Relaxed surfaces of Hf2Se (P63/mmc)

Miller indices refer to the conventional cell with roughly a = 3.4 Å, c = 12.2 Å. A slab's termination, or an adsorbate's site, needn't be the most stable one. Unless it was free, the lattice is the bulk crystal's, which may come from another functional.

A (0001) slab (8 Hf and 4 Se atoms), relaxed in r2SCAN:
12
Lattice="3.4437 0 0 0 5.9646 0 0 0 27.1973" pbc="T T F"
Se 0 0.096 7.636
Hf 1.722 4.942 9.331
Hf 0 1.993 9.424
Hf 1.722 0.955 11.698
Hf 0 3.969 11.693
Se 1.722 2.958 13.586
Se 0 5.94 13.611
Hf 1.722 0.986 15.505
Hf 0 3.938 15.499
Hf 1.722 4.975 17.773
Hf 0 1.959 17.866
Se 1.722 3.078 19.561

A (0001) slab with H added as an adsorbate (1 H, 16 Hf and 8 Se atoms), relaxed in r2SCAN with the first 18 atoms held:
25
Lattice="3.4437 5.9646 0 -3.4437 5.9646 0 0 0 27.1973" pbc="T T F"
Se 0 0.096 6.386
Se 0 6.061 6.386
Hf -1.722 4.942 8.081
Hf 1.722 4.942 8.081
Hf 0 1.993 8.174
Hf 0 7.957 8.174
Hf 0 3.969 10.443
Hf -1.722 6.92 10.448
Hf 1.722 6.92 10.448
Hf 0 9.933 10.443
Se -1.722 8.922 12.336
Se 1.722 8.922 12.336
Se 0 5.94 12.361
Se 0 11.905 12.361
Hf 0 3.938 14.249
Hf 0 9.902 14.249
Hf -1.722 6.951 14.255
Hf 1.722 6.951 14.255
Hf -1.761 4.962 16.54
Hf 1.761 4.962 16.54
Hf 0 7.944 16.601
Hf 0 1.942 16.654
H 0 11.886 17.454
Se -1.742 3.036 18.337
Se 1.743 3.037 18.338

A (0001) slab with OH added as an adsorbate (1 H, 16 Hf, 1 O and 8 Se atoms), relaxed in r2SCAN with the first 18 atoms held:
26
Lattice="3.4437 5.9646 0 -3.4437 5.9646 0 0 0 27.1973" pbc="T T F"
Se 0 0.096 6.386
Se 0 6.061 6.386
Hf -1.722 4.942 8.081
Hf 1.722 4.942 8.081
Hf 0 1.993 8.174
Hf 0 7.957 8.174
Hf 0 3.969 10.443
Hf -1.722 6.92 10.448
Hf 1.722 6.92 10.448
Hf 0 9.933 10.443
Se -1.722 8.922 12.336
Se 1.722 8.922 12.336
Se 0 5.94 12.361
Se 0 11.905 12.361
Hf 0 3.938 14.249
Hf 0 9.902 14.249
Hf -1.722 6.951 14.255
Hf 1.722 6.951 14.255
Hf -1.748 4.961 16.553
Hf 1.748 4.961 16.553
Hf -0.001 7.913 16.583
Hf 0 1.939 16.665
O 0 11.858 17.687
Se -1.692 8.972 18.356
Se 1.691 8.972 18.356
H -0.001 11.744 18.647

A (10-10) slab (20 Hf and 10 Se atoms), relaxed in r2SCAN:
30
Lattice="3.4437 0 0 0 12.1973 0 0 0 29.9115" pbc="T T F"
Se 0 3.049 7.347
Hf 1.722 1.3 8.62
Hf 1.722 4.798 8.62
Hf 0 7.065 9.586
Hf 0 11.231 9.586
Se 1.722 9.148 10.145
Se 1.722 3.049 10.621
Hf 0 1.194 11.628
Hf 0 4.904 11.628
Hf 1.722 7.234 12.428
Hf 1.722 11.062 12.428
Se 0 9.148 13.343
Se 0 3.049 13.609
Hf 1.722 1.147 14.538
Hf 1.722 4.951 14.538
Hf 0 7.246 15.373
Hf 0 11.05 15.373
Se 1.722 9.148 16.303
Se 1.722 3.049 16.569
Hf 0 1.136 17.483
Hf 0 4.963 17.483
Hf 1.722 7.293 18.283
Hf 1.722 11.003 18.283
Se 0 9.148 19.291
Se 0 3.049 19.766
Hf 1.722 0.966 20.326
Hf 1.722 5.133 20.326
Hf 0 7.399 21.292
Hf 0 10.897 21.292
Se 1.722 9.148 22.565

A (10-12) slab (20 Hf and 10 Se atoms), relaxed in r2SCAN:
30
Lattice="3.4437 0 0 0 13.5776 0 0 0 27.6174" pbc="T T F"
Hf 1.722 3.989 7.751
Se 1.722 1.33 8.162
Se 0 8.278 8.298
Hf 1.722 10.299 8.548
Hf 0 12.787 8.675
Hf 0 5.686 9.388
Hf 0 2.607 10.047
Hf 0 9.068 11.031
Se 1.722 6.945 11.117
Se 0 0.107 11.175
Hf 1.722 11.556 11.315
Hf 1.722 4.298 11.961
Hf 1.722 1.389 12.868
Se 0 5.557 13.71
Hf 1.722 7.745 13.73
Hf 0 10.239 13.888
Se 1.722 12.427 13.907
Hf 0 3.018 14.749
Hf 0 0.108 15.656
Hf 0 6.429 16.303
Se 1.722 4.299 16.442
Se 0 11.039 16.501
Hf 1.722 8.916 16.586
Hf 1.722 1.8 17.571
Hf 1.722 12.298 18.23
Hf 1.722 5.197 18.942
Hf 0 7.685 19.069
Se 1.722 9.706 19.32
Se 0 3.077 19.456
Hf 0 0.417 19.867

A (11-24) slab (28 Hf and 14 Se atoms), relaxed in r2SCAN:
42
Lattice="5.9646 0 0 0 14.0075 0 0 0 25.124" pbc="T T F"
Hf 1.85 4.273 7.779
Hf 4.115 11.276 7.779
Se 2.981 1.902 7.873
Se 2.984 8.906 7.873
Hf 3.897 6.169 8.764
Hf 2.068 13.173 8.764
Hf 4.956 3.395 9.016
Hf 1.008 10.398 9.016
Se 0.023 0.954 9.431
Se 5.942 7.958 9.431
Hf 0.872 5.467 10.192
Hf 5.092 12.471 10.192
Hf 1.973 2.596 10.465
Hf 3.992 9.6 10.465
Se 3.034 0.107 11.058
Se 2.93 7.111 11.058
Hf 3.917 4.585 11.635
Hf 2.047 11.588 11.635
Hf 5.016 1.762 11.952
Hf 0.949 8.766 11.952
Se 5.872 6.273 12.562
Se 0.093 13.276 12.562
Hf 0.949 3.779 13.172
Hf 5.016 10.783 13.172
Hf 2.047 0.957 13.489
Hf 3.917 7.96 13.489
Se 2.93 5.435 14.066
Se 3.034 12.438 14.066
Hf 3.992 2.945 14.659
Hf 1.973 9.949 14.659
Hf 5.092 0.074 14.932
Hf 0.872 7.078 14.932
Se 5.942 4.588 15.693
Se 0.023 11.591 15.693
Hf 1.008 2.147 16.108
Hf 4.956 9.15 16.108
Hf 3.897 6.376 16.36
Hf 2.068 13.38 16.36
Hf 4.115 1.269 17.345
Se 2.984 3.639 17.251
Hf 1.85 8.273 17.345
Se 2.981 10.643 17.251

A (30-31) slab (44 Hf and 22 Se atoms), relaxed in r2SCAN:
66
Lattice="3.4437 0 0 1.7218 36.7132 0 0 0 27.3852" pbc="T T F"
Se 3.444 3.099 7.347
Se 3.444 15.163 8.405
Hf 1.722 1.256 8.467
Hf 1.722 4.717 8.78
Hf 1.722 31.454 9.077
Hf 1.722 35.616 9.197
Se 3.444 27.191 9.311
Se 3.444 33.515 9.366
Hf 1.722 13.373 9.596
Hf 1.722 16.784 9.823
Hf 3.444 6.888 9.919
Hf 3.444 11.046 10.346
Hf 1.722 25.455 10.549
Se 1.722 2.806 10.624
Se 1.722 8.92 10.614
Hf 1.722 28.871 10.68
Hf 3.444 18.963 10.921
Hf 3.444 23.125 11.256
Hf 3.444 0.872 11.445
Se 1.722 20.985 11.543
Hf 3.444 31.287 11.506
Se 1.722 14.956 11.733
Hf 3.444 4.552 11.79
Hf 3.444 35.194 11.951
Hf 3.444 13.049 12.586
Se 1.722 33.184 12.61
Hf 1.722 6.815 12.711
Se 1.722 27.072 12.657
Hf 3.444 16.701 12.9
Hf 1.722 10.66 13.08
Hf 3.444 25.156 13.507
Se 3.444 2.534 13.623
Hf 3.444 28.924 13.616
Se 3.444 8.654 13.762
Hf 1.722 18.977 13.769
Hf 1.722 22.745 13.878
Hf 1.722 0.528 14.305
Hf 1.722 31.2 14.485
Hf 1.722 4.373 14.674
Se 3.444 20.829 14.729
Se 3.444 14.717 14.775
Hf 1.722 34.852 14.799
Hf 1.722 12.707 15.434
Hf 3.444 6.636 15.595
Se 3.444 32.945 15.652
Se 3.444 26.916 15.842
Hf 3.444 10.316 15.94
Hf 1.722 16.614 15.879
Hf 1.722 24.777 16.13
Hf 1.722 28.938 16.464
Hf 3.444 19.03 16.706
Se 1.722 2.268 16.771
Se 1.722 8.382 16.761
Hf 3.444 22.446 16.836
Hf 3.444 0.142 17.04
Hf 3.444 4.3 17.467
Hf 3.444 31.117 17.563
Hf 3.444 34.528 17.789
Se 1.722 14.386 18.02
Se 1.722 20.71 18.074
Hf 3.444 12.285 18.188
Hf 3.444 16.447 18.308
Hf 1.722 6.471 18.605
Hf 1.722 9.932 18.919
Se 1.722 32.738 18.98
Se 3.444 8.089 20.038

A (30-31) slab (68 Hf and 34 Se atoms), relaxed in r2SCAN:
102
Lattice="3.4437 0 0 1.7218 36.7132 0 0 0 33.3301" pbc="T T F"
Se 3.444 3.01 7.362
Se 3.444 15.209 8.243
Se 3.444 33.477 8.187
Hf 1.722 1.186 8.513
Hf 1.722 4.658 8.764
Hf 1.722 35.456 9.164
Hf 1.722 13.346 9.355
Se 3.444 27.507 9.38
Hf 1.722 16.872 9.637
Hf 3.444 6.846 9.903
Hf 1.722 32.517 10.047
Hf 3.444 11.001 10.155
Hf 1.722 25.626 10.478
Se 1.722 2.763 10.628
Se 1.722 8.884 10.614
Hf 1.722 29.182 10.74
Hf 3.444 19.071 10.779
Hf 3.444 23.271 11.221
Hf 3.444 0.797 11.429
Se 1.722 14.948 11.478
Se 1.722 21.121 11.523
Hf 3.444 4.534 11.763
Hf 3.444 35.045 11.987
Hf 3.444 31.225 12.124
Hf 3.444 13 12.328
Hf 3.444 16.736 12.623
Se 1.722 27.205 12.607
Hf 1.722 6.803 12.755
Hf 1.722 10.602 13.003
Se 1.722 33.131 12.968
Hf 3.444 25.25 13.449
Se 3.444 2.511 13.564
Hf 1.722 19.007 13.613
Se 3.444 8.638 13.836
Hf 3.444 28.916 13.83
Hf 1.722 22.847 14.022
Hf 1.722 0.512 14.306
Se 3.444 14.693 14.43
Hf 1.722 4.356 14.649
Se 3.444 20.842 14.727
Hf 1.722 31.122 14.987
Hf 1.722 34.898 15.101
Hf 1.722 12.714 15.227
Hf 1.722 16.533 15.483
Se 3.444 26.881 15.627
Hf 3.444 6.584 15.733
Hf 3.444 10.372 16.019
Se 3.444 32.97 15.991
Hf 1.722 24.894 16.36
Se 1.722 2.286 16.48
Hf 3.444 18.755 16.541
Hf 1.722 28.661 16.789
Se 1.722 8.417 16.85
Hf 3.444 22.522 16.97
Hf 3.444 0.331 17.311
Se 1.722 14.446 17.339
Hf 3.444 4.119 17.597
Se 1.722 20.536 17.703
Hf 3.444 30.884 17.848
Hf 3.444 34.702 18.103
Hf 3.444 12.518 18.229
Hf 3.444 16.295 18.343
Se 1.722 26.575 18.604
Hf 1.722 6.347 18.681
Se 1.722 32.724 18.901
Hf 1.722 10.191 19.024
Hf 3.444 24.57 19.308
Se 3.444 2.065 19.494
Hf 1.722 18.5 19.5
Hf 3.444 28.41 19.717
Se 3.444 8.193 19.766
Hf 1.722 22.166 19.881
Hf 1.722 0.102 20.327
Se 3.444 14.286 20.362
Hf 1.722 3.9 20.575
Se 3.444 20.212 20.723
Hf 1.722 30.681 20.707
Hf 1.722 34.417 21.002
Hf 1.722 16.191 21.206
Hf 1.722 12.371 21.343
Hf 3.444 6.169 21.567
Se 3.444 26.296 21.807
Hf 3.444 9.906 21.901
Se 3.444 32.469 21.852
Hf 1.722 24.145 22.109
Hf 3.444 18.234 22.59
Hf 1.722 28.346 22.552
Se 1.722 1.82 22.716
Se 1.722 7.941 22.702
Hf 3.444 21.791 22.852
Hf 1.722 36.416 23.175
Hf 3.444 14.9 23.283
Hf 3.444 3.857 23.427
Hf 3.444 30.544 23.694
Se 1.722 19.91 23.95
Hf 3.444 34.071 23.975
Hf 3.444 11.961 24.166
Hf 1.722 6.046 24.566
Hf 1.722 9.517 24.818
Se 1.722 13.94 25.143
Se 1.722 32.208 25.087
Se 3.444 7.693 25.968

A (10-13) slab (20 Hf and 10 Se atoms), relaxed in r2SCAN:
30
Lattice="3.4437 0 0 1.7218 15.1268 0 0 0 25.8213" pbc="T T F"
Se 3.444 7.366 7.359
Hf 1.722 9.361 7.931
Hf 3.444 4.668 8.103
Hf 3.444 1.625 8.408
Se 1.722 14.012 8.383
Hf 3.444 11.811 8.503
Se 1.722 5.626 9.93
Hf 3.444 7.735 10.17
Hf 1.722 2.937 10.417
Hf 3.444 14.966 10.469
Hf 1.722 10.175 10.837
Se 3.444 12.319 11.142
Se 3.444 3.85 12.31
Hf 1.722 5.978 12.643
Hf 3.444 1.111 12.727
Hf 1.722 13.268 13.094
Hf 3.444 8.4 13.178
Se 1.722 10.528 13.511
Se 1.722 2.059 14.679
Hf 3.444 4.203 14.984
Hf 3.444 11.442 15.404
Hf 3.444 14.539 15.352
Hf 1.722 6.643 15.651
Se 3.444 8.753 15.891
Hf 1.722 2.568 17.319
Se 3.444 0.367 17.439
Hf 1.722 12.754 17.413
Hf 1.722 9.71 17.718
Hf 3.444 5.018 17.89
Se 1.722 7.012 18.463

A (31-40) slab (52 Hf and 26 Se atoms), relaxed in r2SCAN:
78
Lattice="12.1973 0 0 0 12.4163 0 0 0 26.58" pbc="T T F"
Se 3.049 12.261 7.248
Se 3.049 3.288 8.172
Hf 1.15 10.69 8.401
Hf 4.949 10.69 8.401
Se 9.148 6.723 8.724
Hf 7.131 8.619 8.823
Hf 11.165 8.619 8.823
Se 3.049 6.681 8.892
Hf 1.272 1.353 9.048
Hf 4.826 1.353 9.048
Hf 7.157 12.021 9.582
Hf 11.139 12.021 9.582
Se 9.148 10.142 9.691
Hf 1.275 4.733 9.757
Hf 4.824 4.733 9.757
Se 3.049 10.018 10.113
Hf 7.038 2.883 10.424
Hf 11.258 2.883 10.424
Hf 1.262 7.983 10.51
Hf 4.836 7.983 10.51
Se 9.148 1.124 10.592
Hf 7.245 6.213 10.858
Hf 11.051 6.213 10.858
Se 3.049 0.921 10.983
Se 9.148 4.309 11.475
Hf 1.179 11.436 11.546
Hf 4.92 11.436 11.546
Se 3.049 4.284 11.724
Hf 7.199 9.538 11.794
Hf 11.097 9.538 11.794
Se 9.148 7.667 12.236
Hf 1.221 2.37 12.389
Hf 4.878 2.37 12.389
Se 3.049 7.589 12.544
Hf 7.231 0.51 12.739
Hf 11.065 0.51 12.739
Hf 1.12 5.711 13.003
Hf 4.979 5.711 13.003
Se 9.148 11.013 13.097
Se 3.049 10.955 13.483
Hf 7.219 3.84 13.577
Hf 11.077 3.84 13.577
Hf 1.132 9.041 13.841
Hf 4.966 9.041 13.841
Se 9.148 1.962 14.036
Hf 7.32 7.181 14.191
Hf 10.976 7.181 14.191
Se 3.049 1.884 14.344
Hf 1.1 0.013 14.786
Hf 4.999 0.013 14.786
Se 9.148 5.267 14.856
Hf 7.277 10.531 15.034
Hf 11.019 10.531 15.034
Se 3.049 5.242 15.105
Se 9.148 8.63 15.597
Hf 1.146 3.338 15.722
Hf 4.952 3.338 15.722
Se 3.049 8.427 15.988
Hf 7.361 1.568 16.07
Hf 10.935 1.568 16.07
Hf 0.939 6.669 16.156
Hf 5.159 6.669 16.156
Se 9.148 11.95 16.467
Hf 7.373 4.818 16.823
Hf 10.923 4.818 16.823
Se 3.049 11.825 16.889
Hf 1.059 9.946 16.998
Hf 5.04 9.946 16.998
Hf 7.371 8.198 17.532
Hf 10.925 8.198 17.532
Se 9.148 2.87 17.688
Hf 1.032 0.932 17.757
Hf 5.066 0.932 17.757
Se 3.049 2.828 17.856
Hf 7.248 11.278 18.179
Hf 11.048 11.278 18.179
Se 9.148 6.263 18.408
Se 9.148 9.706 19.332

A (20-23) slab (32 Hf and 16 Se atoms), relaxed in r2SCAN with the first 18 atoms held:
48
Lattice="3.4437 0 0 1.7218 25.9835 0 0 0 26.7114" pbc="T T F"
Se 3.444 0.809 11.512
Hf 1.722 15.758 11.7
Hf 3.444 24.664 11.79
Hf 1.722 22.168 11.933
Hf 1.722 5.091 12.023
Se 3.444 20.04 12.212
Se 1.722 13.287 12.912
Hf 1.722 2.253 13.1
Hf 3.444 11.159 13.19
Hf 1.722 8.663 13.333
Hf 3.444 17.569 13.423
Se 3.444 6.535 13.612
Se 3.444 25.766 14.311
Hf 3.444 14.731 14.5
Hf 1.722 23.637 14.59
Hf 3.444 21.141 14.733
Hf 3.444 4.064 14.823
Se 1.722 19.013 15.011
Hf 1.722 4.32 7.698
Se 1.722 1.772 8.482
Hf 3.444 16.893 9.042
Hf 1.722 25.639 9.085
Hf 3.444 23.136 9.237
Hf 3.444 5.983 9.333
Se 1.722 21.104 9.286
Se 3.444 14.375 9.894
Hf 3.444 3.183 10.279
Hf 1.722 12.256 10.452
Se 1.722 7.672 10.642
Hf 3.444 9.818 10.584
Hf 1.722 18.631 10.617
Se 3.444 12.24 15.71
Hf 3.444 1.227 16.011
Hf 1.722 10.144 16.043
Hf 3.444 7.641 16.061
Hf 1.722 16.59 16.267
Se 1.722 5.523 16.367
Se 1.722 24.69 17.237
Hf 1.722 13.676 17.306
Hf 3.444 22.651 17.291
Hf 1.722 20.138 17.441
Hf 1.722 3.177 17.63
Se 3.444 18.015 18.051
Hf 3.444 9.119 18.664
Se 1.722 11.17 18.655
Hf 1.722 6.566 18.81
Hf 3.444 15.458 18.844
Se 3.444 4.477 19.39

A (20-25) slab (32 Hf and 16 Se atoms), relaxed in r2SCAN:
48
Lattice="3.4437 0 0 1.7218 28.591 0 0 0 24.6784" pbc="T T F"
Se 1.722 22.86 7.544
Hf 1.722 3.576 7.626
Se 1.722 0.923 7.994
Hf 3.444 24.88 7.977
Hf 1.722 27.345 8.299
Hf 1.722 20.246 8.468
Se 3.444 7.864 8.572
Hf 1.722 9.879 8.962
Hf 1.722 17.279 9.027
Se 1.722 14.574 9.134
Hf 3.444 12.375 9.3
Hf 3.444 5.113 9.408
Hf 3.444 2.034 9.969
Se 3.444 21.324 10.214
Hf 1.722 23.449 10.347
Hf 3.444 25.896 10.833
Se 1.722 28.051 10.88
Hf 3.444 18.715 10.965
Se 1.722 6.243 11.213
Hf 3.444 15.669 11.213
Hf 3.444 8.389 11.341
Hf 1.722 10.839 11.822
Se 3.444 12.992 11.883
Hf 1.722 3.573 11.985
Hf 1.722 0.612 12.693
Se 1.722 19.785 12.796
Hf 3.444 21.937 12.857
Hf 1.722 24.387 13.337
Hf 1.722 17.107 13.465
Se 3.444 26.534 13.466
Hf 1.722 14.061 13.714
Se 3.444 4.726 13.799
Hf 1.722 6.88 13.845
Hf 3.444 9.328 14.331
Se 1.722 11.453 14.464
Hf 3.444 2.151 14.709
Hf 1.722 27.663 15.27
Hf 1.722 20.401 15.379
Se 3.444 18.202 15.544
Hf 3.444 15.497 15.652
Hf 3.444 22.898 15.716
Se 1.722 24.912 16.107
Hf 3.444 12.531 16.21
Hf 3.444 5.431 16.379
Se 1.722 3.263 16.684
Hf 1.722 7.896 16.701
Hf 1.722 0.609 17.052
Se 3.444 9.917 17.135

A (30-32) slab (44 Hf and 22 Se atoms), relaxed in r2SCAN with the first 26 atoms held:
66
Lattice="3.4437 0 0 0 37.0748 0 0 0 27.449" pbc="T T F"
Hf 1.722 6.352 11.794
Hf 0 12.531 11.794
Se 0 2.05 12.1
Se 1.722 20.587 12.1
Hf 1.722 10.107 12.406
Hf 0 16.286 12.406
Hf 1.722 0.013 12.775
Hf 0 30.908 12.775
Se 0 8.069 13.081
Se 1.722 26.607 13.081
Hf 1.722 3.768 13.387
Hf 0 34.663 13.387
Hf 1.722 18.39 13.756
Hf 0 24.569 13.756
Se 0 14.088 14.062
Se 1.722 32.626 14.062
Hf 1.722 22.145 14.368
Hf 0 28.324 14.368
Hf 0 5.872 14.737
Hf 1.722 12.051 14.737
Se 1.722 1.57 15.043
Se 0 20.108 15.043
Hf 0 9.627 15.349
Hf 1.722 15.806 15.349
Hf 1.722 30.428 15.718
Hf 0 36.608 15.718
Hf 1.722 4.849 7.683
Se 0 15.156 7.958
Hf 0 29.341 8.683
Se 1.722 2.495 8.921
Hf 1.722 13.182 8.866
Hf 0 6.76 9.007
Hf 0 10.772 9.466
Hf 1.722 16.688 9.496
Hf 0 0.538 9.89
Se 1.722 8.673 9.943
Se 0 26.994 9.932
Hf 1.722 31.282 9.975
Hf 0 4.169 10.442
Hf 1.722 35.256 10.479
Hf 0 18.785 10.853
Hf 1.722 25.033 10.92
Se 0 33.173 10.94
Se 1.722 14.573 11.132
Hf 1.722 28.704 11.428
Hf 0 22.658 11.497
Se 1.722 7.59 15.996
Se 0 26.099 16.281
Hf 1.722 34.169 16.255
Hf 0 3.31 16.443
Hf 0 17.99 16.639
Hf 1.722 23.965 16.653
Se 0 32.155 16.963
Se 1.722 13.573 17.117
Hf 0 21.53 17.271
Hf 1.722 27.993 17.336
Hf 0 11.583 17.566
Hf 1.722 5.525 17.675
Se 0 1.048 18.116
Hf 1.722 9.09 18.203
Se 1.722 19.549 18.178
Hf 1.722 36.121 18.514
Hf 0 30.107 18.67
Se 0 7.143 19.156
Hf 0 33.656 19.157
Se 1.722 31.721 20.134

A (20-21) slab (28 Hf and 14 Se atoms), relaxed in r2SCAN:
42
Lattice="3.4437 0 0 1.7218 24.5762 0 0 0 26.101" pbc="T T F"
Se 3.444 3.002 7.366
Hf 1.722 1.16 8.471
Hf 1.722 4.571 8.841
Se 3.444 15.001 8.836
Hf 1.722 19.242 8.789
Hf 1.722 23.368 9.127
Se 3.444 21.27 9.189
Hf 3.444 6.703 10.035
Hf 1.722 13.212 9.995
Hf 1.722 16.615 10.282
Hf 3.444 10.849 10.578
Se 1.722 2.658 10.668
Se 1.722 8.696 10.751
Hf 3.444 18.993 11.223
Hf 3.444 0.71 11.429
Hf 3.444 22.875 11.848
Hf 3.444 4.355 11.905
Se 1.722 14.732 12.175
Se 1.722 20.836 12.412
Hf 1.722 6.591 12.881
Hf 3.444 12.777 12.93
Hf 1.722 10.352 13.171
Hf 3.444 16.538 13.22
Se 3.444 2.293 13.689
Se 3.444 8.396 13.926
Hf 1.722 18.773 14.196
Hf 1.722 0.254 14.253
Hf 1.722 22.419 14.672
Hf 1.722 4.135 14.878
Se 3.444 14.433 15.35
Se 3.444 20.471 15.433
Hf 1.722 12.28 15.523
Hf 3.444 6.513 15.819
Hf 3.444 9.916 16.106
Hf 1.722 16.426 16.066
Se 1.722 1.859 16.912
Hf 1.722 24.337 16.974
Hf 3.444 3.886 17.312
Se 1.722 8.127 17.265
Hf 3.444 18.557 17.26
Hf 3.444 21.968 17.63
Se 1.722 20.127 18.735

A (20-21) slab (44 Hf and 22 Se atoms), relaxed in r2SCAN:
66
Lattice="3.4437 0 0 1.7218 24.5762 0 0 0 32.0215" pbc="T T F"
Se 3.444 2.918 7.314
Hf 1.722 1.016 8.359
Hf 1.722 19.281 8.605
Hf 1.722 4.55 8.753
Se 3.444 15.102 8.815
Hf 1.722 23.186 9.055
Se 3.444 21.12 9.66
Hf 1.722 13.259 9.887
Hf 3.444 6.714 9.975
Hf 1.722 16.829 10.168
Se 1.722 2.568 10.527
Hf 3.444 10.885 10.584
Se 1.722 8.729 10.806
Hf 3.444 0.591 11.299
Hf 3.444 19.019 11.463
Hf 3.444 4.327 11.734
Hf 3.444 22.757 11.938
Se 1.722 14.802 12.046
Se 1.722 20.775 12.686
Hf 1.722 6.569 12.823
Hf 3.444 12.825 12.848
Hf 3.444 16.539 13.235
Hf 1.722 10.4 13.362
Se 3.444 2.241 13.468
Se 3.444 8.361 14.009
Hf 1.722 0.247 14.202
Hf 1.722 18.684 14.473
Hf 1.722 4.05 14.602
Hf 1.722 22.447 14.885
Se 3.444 14.444 15.037
Se 3.444 20.462 15.647
Hf 1.722 12.407 15.731
Hf 3.444 6.219 15.78
Hf 1.722 16.185 16.241
Hf 3.444 9.998 16.29
Se 1.722 1.943 16.374
Se 1.722 7.96 16.985
Hf 1.722 24.534 17.137
Hf 3.444 18.355 17.42
Hf 3.444 3.721 17.549
Hf 3.444 22.158 17.82
Se 1.722 14.043 18.013
Se 1.722 20.164 18.554
Hf 3.444 12.004 18.66
Hf 1.722 5.866 18.787
Hf 1.722 9.579 19.174
Hf 3.444 15.836 19.199
Se 3.444 1.629 19.336
Se 3.444 7.603 19.976
Hf 3.444 24.224 20.084
Hf 1.722 18.077 20.288
Hf 1.722 3.385 20.559
Hf 1.722 21.813 20.722
Se 3.444 13.676 21.215
Hf 1.722 11.52 21.438
Se 3.444 19.836 21.495
Hf 3.444 5.575 21.854
Hf 1.722 15.691 22.047
Hf 3.444 9.146 22.134
Se 1.722 1.285 22.361
Hf 1.722 23.795 22.966
Se 1.722 7.303 23.206
Hf 3.444 17.855 23.268
Hf 3.444 3.124 23.417
Hf 3.444 21.388 23.663
Se 1.722 19.487 24.707

A (10-11) slab (20 Hf and 10 Se atoms), relaxed in r2SCAN with the first 14 atoms held:
30
Lattice="3.4437 0 0 1.7218 12.5566 0 0 0 29.5159" pbc="T T F"
Hf 3.444 3.865 11.814
Se 1.722 8.178 11.845
Se 3.444 1.545 13.294
Hf 1.722 5.858 13.325
Hf 3.444 12.018 13.808
Hf 1.722 9.553 14.229
Hf 1.722 3.157 14.711
Se 3.444 7.47 14.742
Se 1.722 0.837 16.191
Hf 3.444 5.15 16.222
Hf 1.722 11.31 16.705
Hf 3.444 8.845 17.126
Hf 3.444 2.449 17.608
Se 1.722 6.761 17.639
Se 3.444 2.948 7.317
Hf 1.722 0.937 8.125
Hf 1.722 10.975 8.557
Se 3.444 8.936 8.795
Hf 1.722 4.434 8.922
Hf 3.444 6.552 10.312
Se 1.722 2.243 10.44
Hf 3.444 0.167 10.981
Hf 3.444 10.231 11.287
Hf 1.722 4.516 19.132
Se 3.444 0.047 19.255
Hf 3.444 10.489 19.563
Hf 1.722 8.094 19.963
Hf 1.722 1.842 20.397
Se 3.444 6.07 20.774
Hf 3.444 3.647 21.861
